Relaxed structures from a DFT study of the reaction O-H* + SiMe3(NMe2) → O-SiMe3* + HNMe2 (first ligand exchange) on AlN(10-10), with one OH on each top Al and one H on each top N

They can include metastable forms and reference structures, such as a clean host or a free molecule. Learned potentials proposed many of the starting structures, and made any amorphous part.

A slab (Al48C5H39N49O12Si), relaxed in r2SCAN+rVV10 with the first 66 atoms held:
154
Lattice="10.556 0 0 -4.6852 8.7729 0 0 0 30" pbc="T T F"
H 3.759 1.331 6
H 6.495 2.793 6.001
H -1.322 4.256 6
H 1.415 5.717 6.001
H 4.154 7.18 6
H -3.665 8.642 6.001
O 1.744 0.235 6.521
O 4.482 1.697 6.521
O 7.219 3.159 6.521
O -0.599 4.622 6.521
O 2.139 6.083 6.521
O 4.877 7.546 6.521
H 8.129 1.276 7.295
H 0.311 2.738 7.295
H 3.049 4.2 7.295
H 5.787 5.662 7.295
H -2.032 7.125 7.295
H 0.706 8.587 7.295
Al 1.382 0.71 8.15
N 8.305 0.917 8.241
Al 4.12 2.172 8.15
N 0.487 2.38 8.241
Al 6.857 3.634 8.15
N 3.225 3.842 8.241
Al -0.961 5.096 8.15
N 5.963 5.304 8.241
Al 1.777 6.558 8.15
N -1.856 6.766 8.241
Al 4.515 8.021 8.15
N 0.882 8.228 8.241
Al 6.636 0.75 9.088
N 3.014 0.944 9.072
Al -1.182 2.212 9.088
N 5.751 2.406 9.072
Al 1.556 3.675 9.088
N 8.489 3.868 9.072
Al 4.293 5.137 9.088
N 0.671 5.33 9.072
Al -3.525 6.599 9.088
N 3.409 6.792 9.072
Al -0.787 8.061 9.088
N -4.409 8.254 9.072
Al 0 -0.001 10.861
N 6.924 0.212 10.868
Al 2.738 1.462 10.861
N -0.894 1.675 10.868
Al 5.475 2.924 10.861
N 1.844 3.137 10.868
Al -2.343 4.386 10.861
N 4.582 4.599 10.868
Al 0.395 5.848 10.861
N -3.237 6.061 10.868
Al 3.133 7.31 10.861
N -0.499 7.523 10.868
Al 5.278 0.001 11.768
N 1.645 0.212 11.762
Al 8.015 1.463 11.768
N 4.383 1.675 11.762
Al 0.197 2.925 11.768
N 7.121 3.137 11.762
Al 2.935 4.387 11.768
N -0.697 4.599 11.762
Al 5.673 5.849 11.768
N 2.041 6.061 11.762
Al -2.145 7.311 11.768
N 4.778 7.523 11.762
Al 1.37 0.731 13.553
N 8.296 0.944 13.555
Al 4.104 2.192 13.552
N 0.476 2.406 13.558
Al 6.844 3.656 13.551
N 3.211 3.866 13.556
Al -0.974 5.118 13.553
N 5.95 5.329 13.555
Al 1.762 6.58 13.552
N -1.866 6.793 13.559
Al 4.502 8.042 13.551
N 0.867 8.253 13.56
N 5.751 2.405 14.448
N 3.411 6.79 14.448
Al 6.648 0.732 14.451
N 3.014 0.941 14.457
Al -1.168 2.192 14.459
Al 1.567 3.656 14.459
N -2.064 3.865 14.451
Al 4.304 5.116 14.454
N 0.67 5.331 14.456
Al -3.514 6.58 14.454
Al -0.777 8.039 14.471
N -4.409 8.256 14.452
Al -0.007 0.016 16.234
N 6.932 0.217 16.23
Al 2.727 1.48 16.237
Al 5.464 2.941 16.227
N 1.845 3.137 16.247
Al -2.356 4.41 16.228
N 4.577 4.595 16.24
Al 0.383 5.87 16.239
N 7.315 6.06 16.232
Al 3.122 7.331 16.226
N -0.887 1.676 16.252
N -0.504 7.524 16.271
N 1.659 0.187 17.09
N 4.4 1.646 17.081
N 7.135 3.111 17.072
N -0.689 4.579 17.082
N 2.057 6.036 17.078
N 4.792 7.494 17.076
Al 8.026 1.442 17.156
Al 0.208 2.911 17.168
Al 2.945 4.366 17.166
Al 5.682 5.819 17.158
Al -2.15 7.276 17.191
Al 0.619 8.752 17.172
H 1.455 0.539 18.033
H 4.206 1.997 18.026
H 6.932 3.455 18.017
H -0.887 4.925 18.03
H 1.862 6.396 18.021
H 4.592 7.833 18.024
O 8.209 0.882 18.791
O 0.446 2.396 18.812
O 3.143 3.807 18.801
O 5.876 5.244 18.787
O -2.067 6.641 18.792
O 0.975 8.251 18.791
H 6.665 5.613 19.209
H 1.767 8.661 19.169
H 8.915 1.248 19.333
H 1.174 2.838 19.268
H 3.865 4.201 19.305
H -1.854 7.168 19.601
H 5.984 7.72 19.873
H 4.084 0.762 20.137
H 2.349 1.111 20.267
H 0.161 0.577 20.562
C 3.214 0.708 20.797
C 5.957 8.287 20.806
H 0.326 7.573 21.063
N -1.702 8.086 21.172
H 7.579 5.333 21.31
H 4.979 8.116 21.265
H 3.409 1.354 21.667
C -0.5 7.509 21.775
Si -3.236 7.721 21.947
H -0.666 6.457 22.012
C 7.24 5.872 22.198
H 6.21 5.565 22.396
H -0.205 8.029 22.699
H -2.708 5.542 23.043
H 1.308 0.911 23.472
C -3.388 8.598 23.594
H -4.323 8.334 24.094
H -2.57 8.33 24.267

A slab (Al48C5H39N49O12Si), relaxed in r2SCAN+rVV10 with the first 66 atoms held:
154
Lattice="10.556 0 0 -4.6852 8.7729 0 0 0 30" pbc="T T F"
H 3.759 1.331 6
H 6.495 2.793 6.001
H -1.322 4.256 6
H 1.415 5.717 6.001
H 4.154 7.18 6
H -3.665 8.642 6.001
O 1.744 0.235 6.521
O 4.482 1.697 6.521
O 7.219 3.159 6.521
O -0.599 4.622 6.521
O 2.139 6.083 6.521
O 4.877 7.546 6.521
H 8.129 1.276 7.295
H 0.311 2.738 7.295
H 3.049 4.2 7.295
H 5.787 5.662 7.295
H -2.032 7.125 7.295
H 0.706 8.587 7.295
Al 1.382 0.71 8.15
N 8.305 0.917 8.241
Al 4.12 2.172 8.15
N 0.487 2.38 8.241
Al 6.857 3.634 8.15
N 3.225 3.842 8.241
Al -0.961 5.096 8.15
N 5.963 5.304 8.241
Al 1.777 6.558 8.15
N -1.856 6.766 8.241
Al 4.515 8.021 8.15
N 0.882 8.228 8.241
Al 6.636 0.75 9.088
N 3.014 0.944 9.072
Al -1.182 2.212 9.088
N 5.751 2.406 9.072
Al 1.556 3.675 9.088
N 8.489 3.868 9.072
Al 4.293 5.137 9.088
N 0.671 5.33 9.072
Al -3.525 6.599 9.088
N 3.409 6.792 9.072
Al -0.787 8.061 9.088
N -4.409 8.254 9.072
Al 0 -0.001 10.861
N 6.924 0.212 10.868
Al 2.738 1.462 10.861
N -0.894 1.675 10.868
Al 5.475 2.924 10.861
N 1.844 3.137 10.868
Al -2.343 4.386 10.861
N 4.582 4.599 10.868
Al 0.395 5.848 10.861
N -3.237 6.061 10.868
Al 3.133 7.31 10.861
N -0.499 7.523 10.868
Al 5.278 0.001 11.768
N 1.645 0.212 11.762
Al 8.015 1.463 11.768
N 4.383 1.675 11.762
Al 0.197 2.925 11.768
N 7.121 3.137 11.762
Al 2.935 4.387 11.768
N -0.697 4.599 11.762
Al 5.673 5.849 11.768
N 2.041 6.061 11.762
Al -2.145 7.311 11.768
N 4.778 7.523 11.762
Al 1.368 0.732 13.551
N 8.29 0.943 13.56
Al 4.107 2.194 13.553
N 0.477 2.407 13.556
Al 6.842 3.654 13.552
N 3.214 3.868 13.558
Al -0.974 5.118 13.551
N 5.948 5.328 13.556
Al 1.763 6.58 13.553
N -1.869 6.792 13.555
Al 4.5 8.042 13.552
N 0.871 8.256 13.559
N 8.489 3.868 14.448
N -4.408 8.252 14.448
Al 6.647 0.729 14.47
N 3.014 0.945 14.452
Al -1.17 2.195 14.451
N 5.752 2.404 14.457
Al 1.569 3.655 14.458
Al 4.304 5.119 14.459
N 0.673 5.328 14.451
Al 7.041 6.578 14.454
N 3.408 6.794 14.456
Al -0.777 8.042 14.454
Al -0.011 0.02 16.226
Al 2.73 1.48 16.233
N -0.886 1.679 16.231
Al 5.465 2.943 16.236
Al 8.201 4.404 16.227
N 4.581 4.6 16.247
Al 0.382 5.872 16.228
N 7.314 6.057 16.239
Al 3.121 7.333 16.238
N -0.505 7.522 16.234
N 6.921 0.214 16.269
N 1.85 3.139 16.25
N 1.659 0.184 17.076
N 4.397 1.65 17.089
N 7.137 3.11 17.081
N -0.683 4.573 17.073
N 2.049 6.041 17.082
N 4.794 7.499 17.079
Al 8.041 1.442 17.172
Al 0.209 2.905 17.156
Al 2.945 4.373 17.168
Al 5.682 5.828 17.166
Al -2.138 7.282 17.158
Al 0.59 8.74 17.189
H 1.457 0.523 18.024
H 4.193 2.006 18.03
H 6.942 3.46 18.026
H -0.887 4.917 18.019
H 1.85 6.39 18.029
H 4.6 7.858 18.022
O 8.393 0.948 18.795
O 0.401 2.349 18.792
O 3.176 3.849 18.81
O 5.88 5.269 18.802
O -1.969 6.699 18.788
O 0.682 8.105 18.788
H 9.184 1.356 19.175
H -1.205 7.074 19.246
H 1.119 2.715 19.318
H 3.901 4.286 19.274
H 6.609 5.663 19.296
H 0.916 8.623 19.595
H 3.012 0.58 19.767
H 6.787 2.246 20.164
H 5.039 2.527 20.278
C 2.847 0.929 20.789
H 2.8 2.02 20.768
C 5.914 2.158 20.817
H 7.776 0.304 21.105
H 1.872 0.555 21.111
H -0.102 6.745 21.145
N 5.733 0.756 21.189
H 6.077 2.811 21.688
C 6.944 0.22 21.808
Si 4.199 0.305 21.915
C -0.515 7.214 22.041
H 2.123 7.938 22.051
H -1.542 6.858 22.158
H 7.213 0.755 22.732
H 0.056 6.852 22.899
C 3.99 1.056 23.617
H 4 2.148 23.578
H 3.039 0.753 24.063
H 4.785 0.739 24.295

A slab (Al48C5H39N49O12Si), relaxed in r2SCAN+rVV10 with the first 66 atoms held:
154
Lattice="10.556 0 0 -4.6852 8.7729 0 0 0 30" pbc="T T F"
H 3.759 1.331 6
H 6.495 2.793 6.001
H -1.322 4.256 6
H 1.415 5.717 6.001
H 4.154 7.18 6
H -3.665 8.642 6.001
O 1.744 0.235 6.521
O 4.482 1.697 6.521
O 7.219 3.159 6.521
O -0.599 4.622 6.521
O 2.139 6.083 6.521
O 4.877 7.546 6.521
H 8.129 1.276 7.295
H 0.311 2.738 7.295
H 3.049 4.2 7.295
H 5.787 5.662 7.295
H -2.032 7.125 7.295
H 0.706 8.587 7.295
Al 1.382 0.71 8.15
N 8.305 0.917 8.241
Al 4.12 2.172 8.15
N 0.487 2.38 8.241
Al 6.857 3.634 8.15
N 3.225 3.842 8.241
Al -0.961 5.096 8.15
N 5.963 5.304 8.241
Al 1.777 6.558 8.15
N -1.856 6.766 8.241
Al 4.515 8.021 8.15
N 0.882 8.228 8.241
Al 6.636 0.75 9.088
N 3.014 0.944 9.072
Al -1.182 2.212 9.088
N 5.751 2.406 9.072
Al 1.556 3.675 9.088
N 8.489 3.868 9.072
Al 4.293 5.137 9.088
N 0.671 5.33 9.072
Al -3.525 6.599 9.088
N 3.409 6.792 9.072
Al -0.787 8.061 9.088
N -4.409 8.254 9.072
Al 0 -0.001 10.861
N 6.924 0.212 10.868
Al 2.738 1.462 10.861
N -0.894 1.675 10.868
Al 5.475 2.924 10.861
N 1.844 3.137 10.868
Al -2.343 4.386 10.861
N 4.582 4.599 10.868
Al 0.395 5.848 10.861
N -3.237 6.061 10.868
Al 3.133 7.31 10.861
N -0.499 7.523 10.868
Al 5.278 0.001 11.768
N 1.645 0.212 11.762
Al 8.015 1.463 11.768
N 4.383 1.675 11.762
Al 0.197 2.925 11.768
N 7.121 3.137 11.762
Al 2.935 4.387 11.768
N -0.697 4.599 11.762
Al 5.673 5.849 11.768
N 2.041 6.061 11.762
Al -2.145 7.311 11.768
N 4.778 7.523 11.762
Al 1.369 0.732 13.552
N 8.294 0.945 13.557
Al 4.105 2.192 13.552
N 0.476 2.407 13.558
Al 6.844 3.657 13.551
N 3.21 3.867 13.557
Al -0.974 5.118 13.553
N 5.949 5.33 13.554
Al 1.762 6.581 13.553
N -1.866 6.793 13.559
Al 4.501 8.043 13.55
N 0.867 8.254 13.562
N 5.752 2.406 14.45
N 3.41 6.792 14.449
Al 6.648 0.733 14.454
N 3.014 0.941 14.456
Al -1.17 2.194 14.459
Al 1.566 3.657 14.46
N -2.065 3.866 14.452
Al 4.303 5.117 14.455
N 0.671 5.333 14.457
Al 7.04 6.581 14.452
Al -0.777 8.039 14.471
N -4.409 8.256 14.451
Al -0.009 0.019 16.231
N 6.93 0.218 16.237
Al 2.727 1.482 16.234
N -0.89 1.677 16.25
Al 5.464 2.945 16.227
N 1.843 3.138 16.248
Al -2.356 4.412 16.23
N 4.577 4.598 16.24
Al 0.384 5.87 16.239
N 7.312 6.062 16.23
Al 3.122 7.333 16.227
N -0.504 7.524 16.272
N 1.659 0.19 17.086
N 4.397 1.652 17.077
N 7.135 3.114 17.077
N -0.684 4.574 17.082
N 2.058 6.038 17.08
N 4.792 7.499 17.076
Al 8.026 1.444 17.162
Al 0.208 2.905 17.17
Al 2.946 4.364 17.166
Al 5.68 5.824 17.16
Al -2.153 7.282 17.185
Al 0.612 8.758 17.173
H 1.452 0.543 18.027
H 4.206 1.998 18.024
H 6.929 3.458 18.023
H -0.891 4.926 18.025
H 1.873 6.393 18.025
H 4.598 7.837 18.025
O 8.233 0.896 18.8
O 0.434 2.358 18.808
O 3.144 3.795 18.798
O 5.856 5.261 18.796
O -2.101 6.613 18.765
O 0.93 8.269 18.802
H 6.636 5.653 19.215
H 1.709 8.674 19.206
H 8.928 1.317 19.317
H 1.176 2.762 19.273
H 3.853 4.206 19.307
H -1.777 6.909 19.646
H -2.016 4.327 20.041
H 0.809 6.122 19.988
H 1.355 4.665 20.838
C 0.911 5.653 20.97
H -1.163 3.219 21.115
C -1.758 4.136 21.086
H 3.291 0.347 21.17
H -3.495 7.936 21.245
H 0.122 8.245 21.328
N -1.6 7.047 21.441
H 1.62 6.258 21.541
H 7.871 3.949 21.633
H 7.033 6.205 21.593
C -0.899 8.3 21.702
Si -0.756 5.544 21.796
C -3.005 7.139 21.817
H -0.883 8.558 22.772
H -3.144 7.363 22.885
C -0.555 5.294 23.642
H -0.014 4.366 23.848
H -1.521 5.229 24.15
H 0.009 6.11 24.099

A slab (Al48C5H39N49O12Si), relaxed in r2SCAN+rVV10 with the first 66 atoms held:
154
Lattice="10.556 0 0 -4.6852 8.7729 0 0 0 30" pbc="T T F"
H 3.759 1.331 6
H 6.495 2.793 6.001
H -1.322 4.256 6
H 1.415 5.717 6.001
H 4.154 7.18 6
H -3.665 8.642 6.001
O 1.744 0.235 6.521
O 4.482 1.697 6.521
O 7.219 3.159 6.521
O -0.599 4.622 6.521
O 2.139 6.083 6.521
O 4.877 7.546 6.521
H 8.129 1.276 7.295
H 0.311 2.738 7.295
H 3.048 4.2 7.295
H 5.787 5.662 7.295
H -2.032 7.125 7.295
H 0.706 8.587 7.295
Al 1.382 0.71 8.15
N 8.305 0.917 8.241
Al 4.12 2.172 8.15
N 0.487 2.38 8.241
Al 6.857 3.634 8.15
N 3.225 3.842 8.241
Al -0.961 5.096 8.15
N 5.963 5.304 8.241
Al 1.777 6.558 8.15
N -1.856 6.766 8.241
Al 4.515 8.02 8.15
N 0.882 8.228 8.241
Al 6.636 0.75 9.088
N 3.014 0.944 9.072
Al -1.182 2.212 9.088
N 5.751 2.406 9.072
Al 1.556 3.675 9.088
N 8.489 3.868 9.072
Al 4.293 5.137 9.088
N 0.671 5.33 9.072
Al -3.525 6.599 9.088
N 3.409 6.792 9.072
Al -0.787 8.061 9.088
N -4.409 8.254 9.072
N 6.924 0.212 10.868
Al 2.738 1.462 10.861
N -0.894 1.675 10.868
Al 5.475 2.924 10.861
N 1.844 3.137 10.868
Al -2.343 4.386 10.861
N 4.582 4.599 10.868
Al 0.395 5.848 10.861
N -3.237 6.061 10.868
Al 3.133 7.31 10.861
N -0.499 7.523 10.868
Al -4.685 8.772 10.861
Al 5.278 0 11.768
N 1.645 0.212 11.762
Al 8.015 1.463 11.768
N 4.383 1.674 11.762
Al 0.197 2.925 11.768
N 7.121 3.137 11.762
Al 2.935 4.387 11.768
N -0.697 4.599 11.762
Al 5.673 5.849 11.768
N 2.041 6.061 11.762
Al -2.145 7.311 11.768
N 4.778 7.523 11.762
Al 1.369 0.732 13.551
N 8.29 0.943 13.559
Al 4.107 2.194 13.553
N 0.477 2.407 13.555
Al 6.842 3.654 13.552
N 3.214 3.868 13.558
Al -0.974 5.118 13.551
N 5.949 5.328 13.556
Al 1.764 6.58 13.553
N -1.868 6.792 13.555
Al 4.5 8.042 13.552
N 0.871 8.255 13.559
N 8.489 3.868 14.448
N -4.408 8.252 14.448
Al 6.646 0.729 14.47
N 3.014 0.945 14.453
Al -1.17 2.195 14.451
N 5.752 2.404 14.457
Al 1.569 3.655 14.459
Al 4.304 5.119 14.459
N 0.673 5.327 14.451
Al 7.041 6.578 14.454
N 3.408 6.794 14.456
Al -0.777 8.042 14.455
Al -0.011 0.02 16.226
Al 2.73 1.48 16.234
N -0.886 1.68 16.23
Al 5.465 2.942 16.236
Al 8.201 4.404 16.228
N 4.582 4.6 16.246
Al 0.382 5.872 16.228
N 7.314 6.057 16.24
Al 3.121 7.333 16.238
N -0.504 7.522 16.234
N 6.92 0.214 16.269
N 1.85 3.139 16.251
N 1.659 0.184 17.077
N 4.397 1.65 17.091
N 7.137 3.109 17.081
N -0.683 4.573 17.072
N 2.049 6.042 17.082
N 4.794 7.499 17.078
Al 8.042 1.441 17.172
Al 0.208 2.905 17.156
Al 2.945 4.374 17.167
Al 5.682 5.827 17.166
Al -2.138 7.281 17.159
Al 0.59 8.739 17.191
H 1.458 0.522 18.025
H 4.193 2.005 18.032
H 6.941 3.46 18.026
H -0.886 4.917 18.018
H 1.851 6.389 18.028
H 4.599 7.858 18.021
O 8.397 0.943 18.792
O 0.397 2.346 18.791
O 3.179 3.856 18.811
O 5.877 5.264 18.8
O -1.961 6.7 18.788
O 0.682 8.105 18.791
H 9.188 1.352 19.171
H -1.192 7.076 19.237
H 1.111 2.71 19.324
H 3.907 4.292 19.27
H 6.602 5.655 19.301
H 0.908 8.628 19.598
H 2.988 0.579 19.776
H 6.813 2.234 20.142
H 5.07 2.547 20.259
H 2.847 2.071 20.707
C 2.852 0.982 20.782
C 5.94 2.165 20.797
H 7.768 0.271 21.088
H 1.869 0.662 21.135
N 5.735 0.769 21.177
H -0.091 6.778 21.221
H 6.115 2.82 21.665
C 6.938 0.217 21.797
Si 4.196 0.359 21.917
H -1.587 6.928 22.141
C -0.551 7.271 22.081
H 2.097 7.942 22.058
H 7.225 0.762 22.71
H -0.038 6.922 22.98
H 4.04 2.244 23.533
C 4.013 1.154 23.602
H 3.062 0.879 24.066
H 4.811 0.842 24.279

A slab (Al48C3H32N48O12Si), relaxed in r2SCAN+rVV10 with the first 66 atoms held:
144
Lattice="10.556 0 0 -4.6852 8.7729 0 0 0 30" pbc="T T F"
H 3.759 1.331 6
H 6.495 2.793 6.001
H -1.322 4.256 6
H 1.415 5.717 6.001
H 4.154 7.18 6
H -3.665 8.642 6.001
O 1.744 0.235 6.521
O 4.482 1.697 6.521
O 7.219 3.159 6.521
O -0.599 4.622 6.521
O 2.139 6.083 6.521
O 4.877 7.546 6.521
H 8.129 1.276 7.295
H 0.311 2.738 7.295
H 3.049 4.2 7.295
H 5.787 5.662 7.295
H -2.032 7.125 7.295
H 0.706 8.587 7.295
Al 1.382 0.71 8.15
N 8.305 0.917 8.241
Al 4.12 2.172 8.15
N 0.487 2.38 8.241
Al 6.857 3.634 8.15
N 3.225 3.842 8.241
Al -0.961 5.096 8.15
N 5.963 5.304 8.241
Al 1.777 6.558 8.15
N -1.856 6.766 8.241
Al 4.515 8.021 8.15
N 0.882 8.228 8.241
Al 6.636 0.75 9.088
N 3.014 0.944 9.072
Al -1.182 2.212 9.088
N 5.751 2.406 9.072
Al 1.556 3.675 9.088
N 8.489 3.868 9.072
Al 4.293 5.137 9.088
N 0.671 5.33 9.072
Al -3.525 6.599 9.088
N 3.409 6.792 9.072
Al -0.787 8.061 9.088
N -4.409 8.254 9.072
Al 0 -0.001 10.861
N 6.924 0.212 10.868
Al 2.738 1.462 10.861
N -0.894 1.675 10.868
Al 5.475 2.924 10.861
N 1.844 3.137 10.868
Al -2.343 4.386 10.861
N 4.582 4.599 10.868
Al 0.395 5.848 10.861
N -3.237 6.061 10.868
Al 3.133 7.31 10.861
N -0.499 7.523 10.868
Al 5.278 0.001 11.768
N 1.645 0.212 11.762
Al 8.015 1.463 11.768
N 4.383 1.675 11.762
Al 0.197 2.925 11.768
N 7.121 3.137 11.762
Al 2.935 4.387 11.768
N -0.697 4.599 11.762
Al 5.673 5.849 11.768
N 2.041 6.061 11.762
Al -2.145 7.311 11.768
N 4.778 7.523 11.762
Al 1.37 0.731 13.553
N 8.296 0.945 13.553
Al 4.105 2.191 13.552
N 0.476 2.406 13.556
Al 6.844 3.657 13.552
N 3.21 3.865 13.555
Al -0.975 5.119 13.553
N 5.951 5.33 13.556
Al 1.763 6.58 13.552
N -1.867 6.793 13.562
Al 4.502 8.042 13.551
N 0.867 8.253 13.56
Al 6.65 0.733 14.45
N 5.752 2.405 14.448
N 3.411 6.79 14.447
N 3.015 0.94 14.456
Al -1.169 2.194 14.456
Al 1.566 3.655 14.458
N -2.065 3.868 14.454
Al 4.302 5.115 14.453
N 0.67 5.331 14.456
Al 7.041 6.579 14.46
Al -0.775 8.039 14.472
N -4.408 8.254 14.452
Al -0.009 0.02 16.232
N 6.936 0.218 16.227
Al 2.728 1.481 16.235
N -0.888 1.678 16.243
Al 5.463 2.942 16.228
N 1.841 3.135 16.243
Al 8.2 4.408 16.234
N 4.574 4.593 16.235
Al 0.387 5.869 16.239
N 7.313 6.06 16.248
Al 3.124 7.331 16.225
N -0.501 7.522 16.274
N 1.659 0.189 17.085
N 4.4 1.646 17.079
N 7.134 3.11 17.076
N -0.685 4.576 17.086
N 2.059 6.036 17.076
N 4.794 7.497 17.077
Al 8.031 1.442 17.157
Al 0.21 2.902 17.167
Al 2.942 4.36 17.166
Al 5.671 5.818 17.161
Al -2.147 7.286 17.189
Al 0.624 8.757 17.17
H 1.46 0.543 18.028
H 4.201 1.994 18.025
H 6.928 3.447 18.023
H -0.865 4.903 18.041
H 1.87 6.395 18.02
H 4.589 7.842 18.022
O 8.259 0.896 18.792
O 0.405 2.352 18.804
O 3.103 3.773 18.791
O 5.757 5.192 18.776
O -2.021 6.751 18.815
O 0.996 8.263 18.782
H 1.768 8.679 19.189
H 8.981 1.299 19.288
H 1.136 2.748 19.296
H 3.815 4.166 19.309
H 6.352 5.598 19.411
H 3.909 0.461 20.261
H 0.677 6.375 20.325
Si -1.72 6.955 20.414
H 2.159 0.517 20.566
H -0.312 4.929 20.619
C 3.09 -0.001 20.816
C -0.189 5.989 20.865
H 6.455 6.75 21.2
H 7.273 5.174 21.255
C -3.149 6.249 21.405
H 3.273 0.162 21.881
H 0.025 6.048 21.935
H -2.949 6.389 22.471

A slab (Al48C3H32N48O12Si), relaxed in r2SCAN+rVV10 with the first 66 atoms held:
144
Lattice="10.556 0 0 -4.6852 8.7729 0 0 0 30" pbc="T T F"
H 3.759 1.331 6
H 6.495 2.793 6.001
H -1.322 4.256 6
H 1.415 5.717 6.001
H 4.154 7.18 6
H -3.665 8.642 6.001
O 1.744 0.235 6.521
O 4.482 1.697 6.521
O 7.219 3.159 6.521
O -0.599 4.622 6.521
O 2.139 6.083 6.521
O 4.877 7.546 6.521
H 8.129 1.276 7.295
H 0.311 2.738 7.295
H 3.049 4.2 7.295
H 5.787 5.662 7.295
H -2.032 7.125 7.295
H 0.706 8.587 7.295
Al 1.382 0.71 8.15
N 8.305 0.917 8.241
Al 4.12 2.172 8.15
N 0.487 2.38 8.241
Al 6.857 3.634 8.15
N 3.225 3.842 8.241
Al -0.961 5.096 8.15
N 5.963 5.304 8.241
Al 1.777 6.558 8.15
N -1.856 6.766 8.241
Al 4.515 8.021 8.15
N 0.882 8.228 8.241
Al 6.636 0.75 9.088
N 3.014 0.944 9.072
Al -1.182 2.212 9.088
N 5.751 2.406 9.072
Al 1.556 3.675 9.088
N 8.489 3.868 9.072
Al 4.293 5.137 9.088
N 0.671 5.33 9.072
Al -3.525 6.599 9.088
N 3.409 6.792 9.072
Al -0.787 8.061 9.088
N -4.409 8.254 9.072
Al 0 -0.001 10.861
N 6.924 0.212 10.868
Al 2.738 1.462 10.861
N -0.894 1.675 10.868
Al 5.475 2.924 10.861
N 1.844 3.137 10.868
Al -2.343 4.386 10.861
N 4.582 4.599 10.868
Al 0.395 5.848 10.861
N -3.237 6.061 10.868
Al 3.133 7.31 10.861
N -0.499 7.523 10.868
Al 5.278 0.001 11.768
N 1.645 0.212 11.762
Al 8.015 1.463 11.768
N 4.383 1.675 11.762
Al 0.197 2.925 11.768
N 7.121 3.137 11.762
Al 2.935 4.387 11.768
N -0.697 4.599 11.762
Al 5.673 5.849 11.768
N 2.041 6.061 11.762
Al -2.145 7.311 11.768
N 4.778 7.523 11.762
Al 1.37 0.731 13.553
N 8.296 0.945 13.554
Al 4.105 2.192 13.552
N 0.476 2.406 13.556
Al 6.844 3.657 13.552
N 3.21 3.866 13.555
Al -0.975 5.119 13.553
N 5.951 5.33 13.556
Al 1.762 6.58 13.552
N -1.867 6.793 13.562
Al 4.502 8.042 13.551
N 0.867 8.253 13.56
N 5.752 2.405 14.448
N 3.411 6.79 14.447
Al 6.649 0.733 14.45
N 3.015 0.941 14.455
Al -1.169 2.194 14.456
Al 1.565 3.656 14.458
N -2.065 3.868 14.455
Al 4.302 5.115 14.452
N 0.67 5.332 14.457
Al 7.041 6.579 14.46
Al -0.776 8.039 14.472
N -4.408 8.254 14.452
Al -0.009 0.021 16.231
N 6.936 0.218 16.229
Al 2.728 1.482 16.234
N -0.889 1.678 16.243
Al 5.463 2.942 16.227
N 1.841 3.136 16.242
Al 8.2 4.408 16.234
N 4.574 4.594 16.234
Al 0.386 5.87 16.239
N 7.313 6.06 16.248
Al 3.123 7.331 16.225
N -0.502 7.523 16.273
N 1.658 0.191 17.083
N 4.399 1.647 17.078
N 7.134 3.11 17.077
N -0.686 4.578 17.087
N 2.059 6.036 17.076
N 4.794 7.498 17.077
Al 8.031 1.442 17.158
Al 0.209 2.903 17.167
Al 2.942 4.361 17.165
Al 5.67 5.819 17.16
Al -2.148 7.287 17.189
Al 0.623 8.757 17.171
H 1.462 0.545 18.026
H 4.199 1.996 18.023
H 6.928 3.447 18.024
H -0.866 4.904 18.042
H 1.869 6.395 18.02
H 4.588 7.844 18.021
O 8.262 0.893 18.792
O 0.405 2.355 18.803
O 3.108 3.775 18.79
O 5.757 5.19 18.775
O -2.025 6.757 18.819
O 0.989 8.259 18.784
H 1.76 8.674 19.194
H 8.98 1.302 19.289
H 1.136 2.751 19.295
H 3.824 4.167 19.303
H 6.352 5.598 19.409
H 3.832 0.563 20.152
H 2.074 0.626 20.415
H 0.606 6.485 20.447
Si -1.788 7.06 20.414
C 3.002 0.126 20.71
H -0.389 5.061 20.809
C -0.276 6.135 20.986
H 6.352 6.892 21.096
H 7.174 5.334 21.313
C -3.261 6.419 21.387
H 3.16 0.349 21.769
H -0.099 6.271 22.055
H -3.116 6.642 22.448
